Relaxed structures: amorphous SiO2/HfO2 with an oxide layer of 75% Ba and 25% P

Each slab has the added oxide between SiO2 below and HfO2 above. Learned potentials melted, quenched and relaxed it. DFT then relaxed only its middle, for up to 12 steps.

A slab (Ba6Hf24O107P2Si24), relaxed in r2SCAN:
163
Lattice="10.5 0 0 0 10.5 0 0 0 30" pbc="T T F"
O 0.8 4.905 5.33
O 2.121 7.28 5.314
O 3.674 9.359 5.619
O 4.831 1.484 5.723
O 0.813 2.128 5.675
O 10.127 7.461 5.685
O 3.021 3.514 5.791
Si 0.868 6.426 5.898
O 6.137 9.443 5.954
Si 1.425 3.586 6.078
O 0.05 10.174 6.088
Si 4.831 10.38 6.198
Si 3.241 7.932 6.286
Si 4.372 2.923 6.479
O 5.405 4.219 6.464
O 4.287 6.705 6.47
Si 9.913 8.779 6.638
O 6.742 6.724 6.707
Si 0.687 0.964 6.825
O 8.355 8.876 6.868
Si 6.857 8.357 6.95
Si 5.452 5.758 7.077
O 1.055 6.288 7.516
O 2.126 0.716 7.568
O 1.073 3.748 7.654
O 2.691 8.242 7.803
O 4.603 10.493 7.79
O 10.264 1.556 8.049
O 4.023 2.496 8.022
O 0.096 8.623 8.101
Si 3.498 0.993 8.42
Si 1.317 7.613 8.406
O 6.269 8.581 8.436
O 5.309 5.519 8.684
Si 0.381 2.865 8.808
O 9.559 3.803 9.121
O 2.855 5.394 9.704
O 3.715 0.917 10.031
Si 4.412 5.873 9.989
O 1.14 7.295 9.969
Si 5.98 8.382 10.017
O 1.181 2.356 10.066
O 4.63 7.477 10.177
Si 1.552 5.85 10.605
Si 9.295 4.213 10.665
O 5.666 9.788 10.688
Ba 10.3 0.181 10.755
O 7.274 7.778 10.795
O 0.343 4.859 10.967
O 8.329 5.464 10.99
Si 4.941 0.637 11.117
O 8.564 2.896 11.231
O 6.054 1.769 11.374
O 4.841 5.233 11.408
Si 7.88 6.73 11.895
O 2.238 6.117 12.02
O 8.337 0.474 12.124
Si 7.58 1.903 12.159
O 2.673 8.817 12.176
O 4.073 0.426 12.51
Ba 2.423 3.131 12.492
O 1.582 0.517 12.652
O 9.204 7.295 12.684
O 6.671 6.341 12.935
Si 5.106 5.746 12.98
Si 2.578 7.366 12.976
P 2.771 10.166 13.03
O 0.013 3.045 13.364
O 4.093 7.02 13.441
O 7.465 2.455 13.632
O 1.248 7.446 13.894
O 4.893 4.573 13.985
Si 10.13 7.076 14.072
O 9.957 5.496 14.436
O 2.932 9.838 14.467
Si 0.238 4.004 14.622
Ba 9.106 0.79 14.793
O 1.805 4.163 14.871
O 9.617 8.127 15.166
Ba 7.202 4.46 15.312
O 9.925 3.269 15.885
O 5.84 2.375 16.05
O 7.254 0.283 16.6
Ba 3.302 3.003 16.621
Ba 3.097 8.245 16.638
P 6.031 1.149 16.905
O 4.713 0.345 16.956
O 7.9 6.494 17.001
O 0.827 6.665 17.099
Hf 9.531 7.507 17.172
Si 9.506 3.09 17.488
O 8.188 3.949 17.733
O 9.347 1.512 17.784
O 6.244 1.599 18.424
O 0.12 3.716 18.491
O 9.336 9.076 18.463
O 2.978 1.709 18.693
O 2.975 9.457 18.731
O 2.813 4.355 18.825
O 2.856 6.847 18.781
O 5.914 6.872 18.798
O 5.915 4.344 18.871
Hf 7.615 5.663 18.935
Hf 8.024 0.205 18.95
Hf 1.114 5.667 18.963
O 9.616 6.397 18.97
O 6.246 9.672 18.993
Hf 4.385 0.333 19.157
Hf 4.39 5.674 19.468
O 8.107 1.823 20.216
Hf 2.72 2.865 20.322
Hf 6.319 2.985 20.328
Hf 9.953 2.924 20.447
O 0.993 7.032 20.443
Hf 6.134 8.228 20.401
Hf 9.727 8.164 20.419
Hf 2.614 8.348 20.379
O 7.835 7.13 20.477
O 0.981 1.826 20.587
O 4.637 1.828 20.568
O 7.949 4.369 20.688
O 0.94 4.406 20.781
O 4.402 7.12 20.836
O 0.888 9.451 20.841
O 8.151 9.675 20.761
O 4.432 4.307 20.914
O 4.407 9.644 20.855
O 2.72 3.216 22.474
O 6.217 3.218 22.476
O 9.718 3.213 22.478
O 2.719 8.465 22.49
O 6.217 8.466 22.49
O 9.718 8.462 22.488
O 2.719 0.491 22.677
O 6.222 0.491 22.68
O 9.719 0.485 22.682
O 2.718 5.743 22.675
O 6.224 5.743 22.68
O 9.721 5.741 22.675
Hf 0.969 4.628 22.96
Hf 4.47 4.631 22.96
Hf 7.971 4.628 22.963
Hf 0.971 9.876 22.973
Hf 4.469 9.878 22.973
Hf 7.968 9.876 22.975
Hf 2.72 1.967 24.059
Hf 6.22 1.966 24.061
Hf 9.72 1.962 24.062
Hf 2.72 7.209 24.069
Hf 6.221 7.212 24.071
Hf 9.721 7.209 24.069
O 0.972 3.257 24.431
O 4.466 3.259 24.431
O 7.966 3.255 24.433
O 0.97 8.504 24.445
O 4.468 8.504 24.445
O 7.965 8.503 24.447
O 0.97 0.818 24.492
O 4.47 0.82 24.49
O 7.97 0.817 24.495
O 0.969 6.063 24.491
O 4.47 6.064 24.489
O 7.975 6.062 24.494

A slab (Ba6Hf24O107P2Si24), relaxed in r2SCAN:
163
Lattice="10.5 0 0 0 10.5 0 0 0 29" pbc="T T F"
O 8.537 1.519 5.025
O 7.318 6.586 5.127
O 7.627 9.33 5.062
O 8.149 4.062 5.3
O 9.685 7.836 5.258
O 0.241 3.421 5.368
O 1.026 5.926 5.532
Si 9.214 2.897 5.685
O 5.529 4.662 5.672
Si 8.112 7.9 5.692
Si 7.677 0.293 5.756
O 2.837 4.144 5.92
Si 7.079 5.138 5.862
Si 0.442 7.311 6.11
O 6.146 0.677 6.19
Si 1.261 4.443 6.169
O 1.574 8.473 6.376
Si 4.309 4.074 6.598
O 4.557 2.524 6.91
O 8.451 0.153 7.174
O 9.367 2.627 7.282
O 7.882 7.853 7.313
Si 5.653 1.527 7.509
O 7.405 5.312 7.454
O 10.353 6.924 7.561
O 3.285 7.091 7.674
O 0.984 4.418 7.789
Si 2.449 8.462 7.76
Si 8.473 1.536 8.042
O 4.376 4.827 8.033
O 7.002 2.208 8.112
O 3.362 9.729 8.108
Si 7.291 6.694 8.302
O 5.745 7.101 8.45
Si 4.351 6.326 8.608
O 5.062 0.806 8.86
O 1.502 8.363 9.037
Si 0.271 7.355 9.085
Si 3.651 0.147 9.412
Si 0.75 4.462 9.372
O 8.989 1.327 9.561
O 2.651 1.411 9.594
O 9.881 3.739 9.832
O 7.906 6.607 9.776
O 0.653 5.997 9.877
O 9.817 8.202 10.034
O 3.942 6.195 10.134
O 1.961 3.79 10.188
Si 9.633 2.353 10.641
Si 8.43 7.834 10.732
Si 2.053 2.292 10.813
O 7.64 9.216 10.799
O 3.459 9.795 10.758
O 0.547 1.806 11.205
O 5.49 8.061 11.182
Ba 5.806 2.785 11.505
Si 4.537 6.791 11.534
O 5.848 0.366 11.721
Si 6.301 9.379 11.736
O 8.596 2.625 11.862
O 3.022 2.291 12.091
O 8.618 7.273 12.235
O 3.215 7.526 12.158
Si 2.949 9.185 12.217
O 5.262 5.595 12.298
O 1.414 9.344 12.567
Ba 0.853 6.55 12.846
O 9.622 4.604 13.15
P 8.781 3.378 13.345
O 6.671 8.804 13.283
O 3.925 9.674 13.421
O 2.161 4.425 13.515
Si 3.023 3.09 13.599
Si 7.9 7.72 13.65
O 7.302 3.676 13.657
O 4.625 3.339 13.826
O 9.438 2.367 14.256
Hf 5.687 5.133 14.37
O 7.252 6.488 14.411
O 8.948 8.575 14.524
Ba 0.587 0.171 14.601
O 4.515 6.705 14.664
O 2.459 2.118 14.769
Hf 4.876 8.568 14.791
O 0.857 6.877 15.447
Ba 0.81 4.067 15.731
O 5.347 4.493 16.238
O 6.359 9.004 16.185
Ba 4.786 1.789 16.319
O 3.784 8.989 16.327
O 8.772 0.274 16.357
Hf 8.277 8.814 16.477
O 9.17 6.911 16.73
P 0.188 7.273 16.735
O 0.156 8.825 16.982
O 10.026 2.394 17.313
Si 8.66 1.516 17.396
O 7.233 2.271 17.419
O 3.491 6.519 17.763
O 6.144 6.815 17.807
O 0.775 6.502 17.924
Hf 4.728 8.223 17.928
Hf 4.991 5.222 18.082
O 1.893 3.193 18.295
O 1.853 10.368 18.384
O 4.867 3.141 18.549
O 8.452 9.009 18.523
O 5.003 10.184 18.594
O 8.741 0.888 18.942
Hf 0.02 9.962 18.965
Hf 0.068 3.077 19.239
O 8.754 3.864 19.18
Hf 6.943 3.072 19.387
Ba 8.439 6.462 19.402
Hf 2.192 6.545 19.463
Hf 6.936 10.075 19.524
O 3.435 8.178 19.623
Hf 3.207 3.193 19.755
O 6.243 4.872 19.837
O 3.591 5.149 19.832
Hf 3.2 10.196 19.774
O 0.599 8.39 19.993
O 6.163 8.383 20.035
O 0.508 1.292 20.059
O 6.288 1.362 20.118
O 0.792 4.871 20.051
O 3.651 1.428 20.404
O 7.323 3.118 21.644
O 7.321 6.622 21.646
O 7.32 10.129 21.642
O 2.075 3.113 21.665
O 2.074 6.618 21.667
O 2.075 10.12 21.666
O 4.794 3.12 21.848
O 4.792 6.622 21.844
O 4.792 10.121 21.846
O 10.048 10.117 21.85
O 10.048 3.115 21.852
O 10.048 6.619 21.855
Hf 0.666 1.367 22.147
Hf 5.911 1.371 22.127
Hf 0.663 4.866 22.149
Hf 5.91 4.871 22.128
Hf 0.664 8.369 22.149
Hf 5.909 8.373 22.125
Hf 3.33 3.117 23.247
Hf 8.571 3.116 23.233
Hf 3.33 6.619 23.247
Hf 8.571 6.619 23.234
Hf 3.33 10.119 23.247
Hf 8.571 10.12 23.231
O 2.035 1.371 23.624
O 7.279 1.375 23.603
O 2.033 4.868 23.623
O 7.278 4.873 23.601
O 2.034 8.37 23.624
O 7.279 8.378 23.596
O 4.479 1.368 23.664
O 9.721 1.365 23.666
O 4.477 4.87 23.662
O 9.717 4.866 23.665
O 4.479 8.369 23.663
O 9.719 8.37 23.667

A slab (Ba6Hf24O107P2Si24), relaxed in r2SCAN:
163
Lattice="10.5 0 0 0 10.5 0 0 0 30" pbc="T T F"
O 0.289 7.352 5.331
O 8.168 8.371 5.33
O 7.539 0.433 5.489
O 8.546 5.795 5.539
O 2.95 8.216 5.536
O 5.524 9.154 5.461
O 7.878 3.098 5.865
Si 9.219 7.242 5.864
Si 7.068 9.426 5.931
O 3.415 0.221 6.191
O 10.325 4.081 6.236
Si 4.06 9.236 6.19
O 9.895 1.526 6.258
Si 1.636 7.568 6.257
Si 8.265 1.59 6.366
O 1.94 2.366 6.384
Si 8.732 4.411 6.357
Si 0.412 2.685 6.801
O 2.099 6.208 7.03
Si 2.875 1.327 7.235
O 1.203 8.597 7.447
O 9.375 7.399 7.481
O 7.112 9.356 7.563
O 4.313 8.902 7.742
O 7.849 1.303 7.945
O 4.19 2.051 7.881
O 8.316 4.594 7.901
Si 10.303 8.498 8.245
O 9.588 9.929 8.195
O 1.874 0.763 8.425
O 0.317 2.795 8.43
O 5.764 4.244 8.43
O 3.12 4.274 8.455
Si 2.657 5.803 8.505
Si 8.041 10.284 8.531
Si 4.426 3.384 8.784
O 3.954 6.67 8.961
Si 7.248 4.309 9.109
Si 4.157 8.275 9.206
Si 1.032 1.756 9.492
O 1.5 5.889 9.589
O 10.438 8.002 9.777
O 7.254 2.929 10.045
O 7.659 10.063 10.042
O 2.899 8.736 10.129
O 5.414 8.721 10.122
O 7.44 5.497 10.226
O 10.352 0.903 10.296
O 4.631 3.086 10.376
Si 0.523 6.704 10.543
O 1.984 2.401 10.565
Si 6.299 9.85 10.874
O 5.647 0.836 10.982
Si 6.006 2.437 10.972
O 9.942 5.671 11.072
Si 8.396 5.724 11.546
Si 2.258 8.695 11.613
Si 10.483 0.334 11.813
O 1.431 7.291 11.775
O 1.428 10.021 11.833
O 8.177 7.21 12.155
O 9.342 9.712 12.156
O 6.716 9.322 12.321
O 6.073 2.962 12.485
O 8.235 4.509 12.587
Ba 2.847 1.814 12.752
O 3.341 8.624 12.813
Si 8.187 8.727 12.784
O 0.183 1.383 12.989
Ba 3.98 5.889 13.057
Si 7.026 3.891 13.53
O 6.146 5.186 13.918
O 4.134 0.058 14.447
O 8.254 8.794 14.354
Si 3.552 9.082 14.434
O 7.497 2.863 14.659
O 3.684 3.688 14.772
O 4.332 7.718 14.932
Ba 9.234 0.68 15.017
O 2.251 8.913 15.452
Ba 6.758 7.119 15.677
O 2.606 5.668 15.848
Ba 5.615 1.636 16.079
P 3.612 4.494 16.054
O 9.509 6.284 16.154
O 4.925 5.103 16.596
O 7.611 0.329 16.83
Hf 3.045 7.654 16.818
O 3.229 3.586 17.276
P 9.557 7.228 17.311
O 8.498 8.323 17.305
O 4.671 8.63 17.372
O 0.453 7.803 17.652
Ba 0.785 4.548 17.777
O 9.216 3.362 18.547
O 3.018 6.091 18.473
O 9.878 0.647 18.573
O 9.251 6.252 18.592
Hf 7.907 10.076 18.571
O 5.803 0.706 18.658
O 6.242 3.399 18.658
O 2.536 8.591 18.655
O 2.632 0.527 18.828
Hf 4.548 4.686 18.768
O 6.208 5.943 18.758
Hf 4.397 9.727 19.057
Hf 7.809 4.552 19.226
Hf 0.815 9.745 19.197
O 6.5 8.825 19.412
O 9.37 8.922 19.668
O 0.992 2.972 19.915
O 4.142 3.105 20.006
Hf 9.647 2.043 20.089
Hf 6.07 1.948 20.205
Hf 2.627 7.111 20.233
Hf 2.578 1.861 20.305
Hf 6.031 7.181 20.33
O 7.85 0.738 20.433
Hf 9.844 7.169 20.401
O 4.287 8.302 20.512
O 0.916 5.857 20.642
O 1.048 8.36 20.648
O 7.849 3.262 20.703
O 4.403 5.76 20.674
O 0.833 0.557 20.78
O 4.432 0.618 20.805
O 7.923 6.105 20.758
O 2.643 1.762 22.405
O 6.14 1.759 22.403
O 9.643 1.756 22.403
O 2.636 7.01 22.399
O 6.142 7.007 22.401
O 9.645 7.007 22.401
O 2.641 4.484 22.594
O 6.143 4.482 22.595
O 9.642 4.479 22.59
O 2.643 9.736 22.596
O 6.142 9.732 22.593
O 9.642 9.731 22.592
Hf 7.893 0.349 22.886
Hf 0.893 0.352 22.886
Hf 4.393 0.352 22.887
Hf 0.891 5.601 22.883
Hf 4.392 5.599 22.883
Hf 7.894 5.598 22.884
Hf 2.641 3.016 23.988
Hf 6.142 3.014 23.986
Hf 9.642 3.015 23.985
Hf 2.64 8.264 23.983
Hf 6.141 8.264 23.983
Hf 9.642 8.264 23.984
O 0.892 1.724 24.359
O 4.393 1.725 24.36
O 7.892 1.723 24.355
O 0.89 4.166 24.412
O 4.391 4.166 24.413
O 7.893 4.165 24.413
O 0.891 6.973 24.357
O 4.388 6.974 24.35
O 7.894 6.973 24.353
O 0.891 9.415 24.413
O 4.392 9.414 24.413
O 7.891 9.414 24.412

A slab (Ba6Hf24O107P2Si24), relaxed in r2SCAN:
163
Lattice="10.5 0 0 0 10.5 0 0 0 30" pbc="T T F"
O 8.62 4.161 5.27
O 0.747 5.16 5.427
O 5.714 4.137 5.462
O 2.702 7.331 5.555
O 5.277 7.773 5.741
O 3.892 2.138 5.889
Si 7.195 4.681 5.94
O 7.341 6.293 5.879
Si 10.064 4.243 6.089
Si 2.022 5.938 6.144
O 3.81 9.864 6.067
O 3.202 4.806 6.178
Si 4.367 3.67 6.312
Si 3.845 8.242 6.309
O 0.061 2.708 6.438
O 7.486 8.92 6.527
Si 6.628 7.547 6.595
O 9.301 0.423 6.708
Si 3.911 0.792 6.847
O 9.757 8.275 7.441
Si 8.727 9.537 7.359
O 7.202 4.192 7.478
O 9.688 4.899 7.54
O 1.394 6.51 7.527
Si 9.943 1.676 7.562
O 5.21 1.019 7.843
O 2.667 0.768 7.858
O 4.679 3.568 7.902
O 3.847 7.892 7.913
O 6.277 7.185 8.162
Si 0.535 7.675 8.247
Si 8.517 4.153 8.397
O 8.979 2.593 8.514
O 1.433 8.998 8.491
O 0.371 0.977 8.694
Si 5.148 2.332 8.83
O 8.257 10.079 8.809
Si 1.675 0.043 8.895
Si 4.896 7.31 9.02
O 6.511 3.071 9.484
O 10.321 7.055 9.598
O 4.484 5.919 9.735
O 8.545 4.986 9.787
O 4.804 8.479 10.091
O 2.407 0.139 10.304
O 4.979 1.579 10.317
O 2.946 3.674 10.264
Si 8.22 10.319 10.441
Si 9.29 6.217 10.518
Si 3.47 5.183 10.715
O 7.914 1.367 10.79
Si 6.467 2.22 10.896
O 2.163 6.079 11.117
O 8.06 7.14 11.139
O 6.84 9.702 11.1
O 9.616 9.805 11.154
Si 5.405 9.072 11.436
Si 2.816 0.277 11.844
O 10.112 5.607 11.788
Si 2.901 3.284 11.901
O 4.219 9.942 12.141
O 3.959 4.558 12.196
O 3.164 1.794 12.346
O 6.436 2.822 12.326
Si 1.156 5.46 12.271
O 5.849 7.73 12.318
O 1.441 3.838 12.425
P 7.351 7.249 12.56
O 1.407 10.498 12.59
Si 10.401 9.797 12.65
O 7.3 5.923 13.238
O 0.347 8.327 13.198
O 8.044 8.342 13.333
Ba 8.708 2.645 13.367
O 9.428 0.117 13.618
O 1.366 6.105 13.721
O 3.019 8.198 14.068
Si 1.531 7.713 14.232
Ba 4.698 6.041 14.654
Hf 7.94 9.748 15.005
Ba 9.226 6.273 15.149
O 7.554 1.142 15.458
Ba 4.043 10.215 15.633
O 9.206 3.621 15.697
O 0.993 7.726 15.747
O 6.452 8.513 15.664
O 6.151 3.912 15.803
O 3.251 4.638 15.929
O 9.285 8.998 16.03
O 3.29 1.965 16.279
Hf 7.548 2.886 16.639
Hf 4.419 3.364 16.889
Ba 1.149 3.62 17.004
O 8.163 6.595 17.253
Hf 0.429 9.117 17.263
O 2.149 9.985 17.293
Hf 6.401 7.626 17.622
O 6.015 1.982 17.744
O 5.064 6.131 17.871
O 4.899 9.062 17.983
O 9.825 0.201 18.11
O 7.986 3.976 18.371
O 7.44 9.262 18.425
O 3.62 3.874 18.673
O 0.333 5.631 18.687
Hf 5.93 0.202 18.862
O 1.02 8.285 18.88
Hf 8.84 5.827 19.003
Hf 3.014 9.278 19.104
O 4.065 0.597 19.179
P 9.443 0.788 19.481
O 7.948 1.364 19.451
Hf 4.258 5.478 19.642
O 7.002 6.919 19.565
O 3.152 7.258 19.681
O 10.337 1.943 19.81
Hf 7.57 3.319 20.248
Hf 1.131 6.707 20.207
O 9.525 7.282 20.278
Hf 7.851 8.545 20.301
Ba 2.442 2.129 20.463
O 5.92 4.45 20.538
O 9.358 10.123 20.517
O 9.019 4.567 20.645
O 2.389 5.095 20.675
O 6.238 9.881 20.67
O 2.301 9.997 20.722
O 0.68 3.318 22.334
O 4.179 3.323 22.331
O 7.687 3.318 22.334
O 0.684 8.567 22.342
O 4.183 8.571 22.339
O 7.692 8.566 22.342
O 0.679 0.595 22.537
O 4.181 0.597 22.531
O 7.684 0.593 22.536
O 0.682 5.845 22.535
O 4.184 5.849 22.527
O 7.684 5.846 22.531
Hf 2.433 4.735 22.815
Hf 5.932 4.736 22.814
Hf 9.433 4.733 22.819
Hf 2.43 9.983 22.824
Hf 5.931 9.984 22.823
Hf 9.433 9.981 22.828
Hf 0.68 2.072 23.922
Hf 4.18 2.073 23.916
Hf 7.682 2.07 23.92
Hf 0.683 7.318 23.926
Hf 4.185 7.319 23.921
Hf 7.686 7.317 23.925
O 2.431 0.927 24.346
O 5.929 0.926 24.344
O 9.43 0.924 24.35
O 2.43 3.368 24.29
O 5.929 3.366 24.286
O 9.431 3.366 24.295
O 2.437 6.172 24.343
O 5.933 6.173 24.342
O 9.432 6.171 24.347
O 2.432 8.615 24.298
O 5.934 8.615 24.295
O 9.436 8.613 24.304

A slab (Ba6Hf24O107P2Si24), relaxed in r2SCAN:
163
Lattice="10.5 0 0 0 10.5 0 0 0 30" pbc="T T F"
O 6.755 5.609 5.444
O 3.919 6.022 5.435
O 9.316 6.219 5.452
O 10.026 8.776 5.451
O 8.464 3.611 5.619
O 1.366 6.71 5.617
O 8.96 0.891 5.833
Si 8.218 5.173 6.018
Si 10.4 7.28 6.019
O 2.693 2.35 6.131
Si 5.292 5.45 6.118
O 5.055 3.831 6.185
O 0.951 0.298 6.299
Si 9.948 10.167 6.301
Si 8.991 2.382 6.538
Si 2.692 6.386 6.469
O 4.995 1.237 6.826
Si 4.161 2.634 6.803
O 0.071 2.704 6.81
Si 1.38 1.749 6.897
O 3.12 7.67 7.363
O 5.299 9.043 7.437
O 5.401 6.365 7.485
O 2.547 5.173 7.562
O 8.339 5.241 7.637
O 10.437 7.407 7.649
O 9.418 9.768 7.799
O 8.08 2.36 7.892
Si 5.199 0.071 7.952
Si 4.609 7.704 8.02
O 3.86 3.095 8.325
O 1.715 1.569 8.46
Si 9.597 8.398 8.649
O 6.625 0.3 8.659
O 3.906 0.121 8.93
Si 3.162 4.442 8.89
O 8.208 7.57 8.918
Si 8.342 5.941 9.078
Si 7.63 1.465 9.155
Si 2.624 0.896 9.621
O 4.917 7.57 9.62
O 1.925 4.209 9.827
O 4.334 5.112 9.796
O 6.924 5.556 9.779
O 8.854 0.806 9.984
O 10.356 8.488 10.053
O 6.849 2.425 10.222
O 9.489 5.615 10.166
Si 5.485 6.106 10.23
O 1.721 10.224 10.258
O 3.041 1.747 10.953
Si 0.679 9.381 11.12
O 7.354 9.586 11.414
Si 8.537 0.101 11.46
Si 9.243 5.953 11.74
Si 6.688 2.142 11.81
O 5.588 6.366 11.831
Ba 4.83 9.199 11.837
Ba 1.333 3.813 12.015
O 10.064 10.201 11.975
O 5.326 1.336 12.081
O 8.116 7.024 12.115
O 1.622 8.456 12.066
O 8.029 1.401 12.388
O 8.933 4.514 12.435
O 0.129 6.369 12.412
Si 3.753 1.684 12.504
O 6.522 3.503 12.656
Si 6.723 6.877 12.959
Si 1.407 7.166 13.03
O 2.568 6.11 13.11
O 3.494 3.083 13.218
O 3.348 0.378 13.33
Si 7.732 4.151 13.499
O 5.984 7.989 13.765
O 7.049 5.588 13.963
O 0.898 7.731 14.495
O 8.35 3.43 14.741
Ba 4.309 5.276 14.676
O 3.195 7.78 15.563
O 8.395 8.121 15.741
Ba 3.917 10.477 15.85
P 1.716 7.803 15.863
Ba 8.565 1.229 15.999
Ba 9.323 5.462 15.99
O 6.022 2.291 16.451
O 1.301 9.147 16.505
O 1.223 6.524 16.591
O 0.079 2.743 16.689
P 7.295 8.115 16.74
O 6.262 9.281 16.673
O 6.699 6.661 16.896
O 7.819 8.439 18.205
O 2.135 0.911 18.253
Hf 5.91 2.568 18.302
O 4.746 4.416 18.34
O 10.089 0.585 18.383
O 4.803 0.714 18.424
Hf 0.823 2.545 18.401
O 9.971 4.887 18.365
O 1.995 4.308 18.459
O 2.374 7.864 18.498
O 10.327 7.875 18.567
Hf 1.082 9.568 18.639
O 7.364 1.126 18.78
O 7.282 4.064 18.841
Hf 6.071 5.918 18.801
Hf 1.109 6.187 18.764
O 5.213 7.856 18.768
Hf 6.202 9.73 18.919
Hf 8.896 4.583 19.95
Hf 8.933 0.725 19.992
Hf 3.462 0.923 19.997
Hf 3.434 4.261 19.996
O 7.698 6.311 19.952
Hf 3.636 7.873 20.042
Hf 8.938 7.941 19.995
O 9.837 2.662 20.157
O 2.425 9.66 20.189
O 2.302 2.565 20.259
O 2.471 6.094 20.272
O 7.68 9.592 20.34
O 4.897 2.61 20.366
O 4.956 6.008 20.486
O 10.23 6.177 20.508
O 10.253 9.63 20.461
O 4.933 9.688 20.514
O 3.786 0.88 22.129
O 9.037 0.885 22.127
O 3.79 4.381 22.13
O 9.04 4.386 22.128
O 3.792 7.886 22.132
O 9.043 7.878 22.13
O 1.061 0.88 22.323
O 6.311 0.881 22.326
O 1.065 4.381 22.325
O 6.315 4.382 22.323
O 1.07 7.88 22.323
O 6.317 7.879 22.325
Hf 5.197 2.631 22.613
Hf 10.447 2.631 22.61
Hf 5.201 6.13 22.614
Hf 10.449 6.131 22.613
Hf 5.198 9.629 22.614
Hf 10.45 9.629 22.61
Hf 2.532 0.879 23.712
Hf 7.782 0.881 23.711
Hf 2.533 4.378 23.713
Hf 7.784 4.381 23.713
Hf 2.536 7.879 23.715
Hf 7.786 7.879 23.713
O 1.383 2.628 24.139
O 3.824 2.63 24.082
O 6.634 2.632 24.14
O 9.074 2.633 24.079
O 1.386 6.13 24.143
O 3.827 6.128 24.083
O 6.637 6.13 24.142
O 9.078 6.13 24.085
O 1.385 9.628 24.139
O 3.827 9.631 24.087
O 6.636 9.629 24.14
O 9.076 9.633 24.078

A slab (Ba6Hf24O107P2Si24), relaxed in r2SCAN:
163
Lattice="10.5 0 0 0 10.5 0 0 0 30" pbc="T T F"
O 10.09 9.16 5.306
O 9.346 1.275 5.39
O 10.116 6.56 5.376
O 9.196 4.045 5.522
O 2.081 8.043 5.615
Si 0.441 7.893 5.887
O 7.469 5.895 6.056
Si 9.2 10.285 6.082
Si 9.087 5.543 6.167
O 4.703 9.292 6.206
O 7.614 9.796 6.178
Si 9.341 2.633 6.311
O 5.853 1.203 6.372
O 4.55 5.86 6.363
Si 3.198 8.731 6.688
Si 6.062 10.117 6.718
O 5.995 3.833 6.833
Si 6.083 5.442 6.829
O 0.166 2.857 7.213
Si 6.465 2.39 7.315
O 8.076 2.392 7.291
O 2.293 9.936 7.282
O 0.282 7.858 7.529
O 10.027 10.475 7.487
O 1.754 5.787 7.63
Si 3.392 6.002 7.564
O 9.614 5.577 7.744
O 3.493 7.612 7.84
Si 1.002 10.329 8.182
O 6.267 6.156 8.272
Si 0.398 6.431 8.339
O 6.15 9.936 8.334
O 3.85 4.76 8.534
O 1.461 1.271 8.763
O 6.029 2.026 8.833
Si 0.568 2.601 8.755
O 1.602 3.707 9.291
Si 6.231 0.567 9.521
O 1.089 9.315 9.53
O 9.839 2.816 9.792
Si 3.047 4.084 9.762
Si 6.139 6.56 9.848
O 0.245 6.352 9.88
O 5.216 7.847 10.266
O 7.589 0.567 10.421
O 4.105 3.013 10.408
O 5.021 0.104 10.466
O 7.579 6.936 10.478
O 5.665 5.257 10.704
O 3.152 5.079 11.085
Si 1.589 8.973 11.057
Si 4.761 9.163 11.132
Si 9.505 3.559 11.212
O 8.258 4.582 11.242
O 3.182 9.009 11.259
Si 4.611 4.224 11.409
Si 0.328 6.195 11.488
O 0.277 4.535 11.692
O 1.34 7.46 11.736
Si 7.992 6.096 11.816
Si 8.017 0.917 11.962
O 0.962 10.143 11.958
O 8.852 2.32 12.062
O 9.474 6.701 12.225
O 5.455 9.179 12.621
O 8.95 10.255 12.593
O 6.678 1.071 12.873
O 4.881 3.937 12.91
O 7.105 6.178 13.126
Si 10.476 10.346 13.226
Ba 4.208 6.639 13.427
O 0.212 1.392 13.741
Si 5.685 10.484 13.713
O 4.312 0.623 14.128
O 1.798 5.59 14.336
Ba 7.073 3.656 14.372
O 0.205 9.286 14.363
O 9.767 3.55 14.695
Ba 8.816 7.633 14.787
O 6.643 9.955 14.931
Ba 3.371 2.851 14.989
P 10.244 2.179 15.061
O 5.05 5.105 15.392
O 8.988 1.388 15.599
P 1.764 6.162 15.74
O 2.943 7.27 15.789
O 0.961 2.055 15.962
O 0.492 6.833 16.231
O 6.128 2.002 16.383
Hf 7.518 0.353 16.544
Ba 1.594 9.665 16.555
O 8.841 9.304 16.715
O 2.344 5.128 16.778
Hf 4.348 6.063 16.902
O 5.671 7.519 17.142
O 3.615 2.383 17.813
Hf 5.696 2.778 18.162
O 7.763 1.482 18.307
O 4.815 4.655 18.267
O 0.234 4.053 18.434
O 0.315 1.496 18.543
O 7.441 4.019 18.491
O 7 9.599 18.482
O 3.876 9.803 18.461
Hf 8.852 8.61 18.587
Hf 1.893 2.929 18.681
O 0.277 9.107 18.742
O 3.572 6.956 18.89
Hf 5.202 8.346 18.87
Hf 9.193 2.913 19.017
O 8.626 6.736 19.041
Ba 0.754 6.303 19.578
O 5.536 1.533 19.768
Hf 7.412 5.386 20.024
Hf 0.416 0.195 20.09
Hf 3.773 0.371 20.117
Hf 7.298 0.448 20.114
Hf 4.215 5.439 20.084
O 5.879 6.784 20.07
O 2.157 1.584 20.177
O 2.48 4.321 20.152
O 8.931 9.501 20.448
O 9.097 1.513 20.473
O 5.738 4.204 20.606
O 9.03 4.268 20.565
O 2.146 9.584 20.628
O 5.569 9.586 20.598
O 0.388 0.206 22.21
O 3.899 0.201 22.215
O 7.399 0.205 22.212
O 0.383 5.454 22.207
O 3.899 5.451 22.209
O 7.387 5.456 22.21
O 0.388 2.93 22.401
O 3.891 2.925 22.399
O 7.389 2.929 22.403
O 0.394 8.181 22.397
O 3.896 8.178 22.402
O 7.395 8.179 22.407
Hf 2.14 4.044 22.688
Hf 5.64 4.048 22.693
Hf 9.138 4.048 22.691
Hf 2.145 9.296 22.694
Hf 5.647 9.296 22.696
Hf 9.144 9.3 22.694
Hf 0.389 1.464 23.792
Hf 3.892 1.463 23.794
Hf 7.391 1.463 23.794
Hf 0.391 6.714 23.787
Hf 3.893 6.71 23.791
Hf 7.393 6.711 23.795
O 2.142 0.172 24.161
O 5.648 0.173 24.165
O 9.145 0.172 24.168
O 2.14 2.612 24.219
O 5.638 2.614 24.222
O 9.139 2.615 24.221
O 2.141 5.421 24.153
O 5.642 5.421 24.167
O 9.138 5.422 24.163
O 2.142 7.861 24.219
O 5.642 7.863 24.224
O 9.147 7.864 24.221
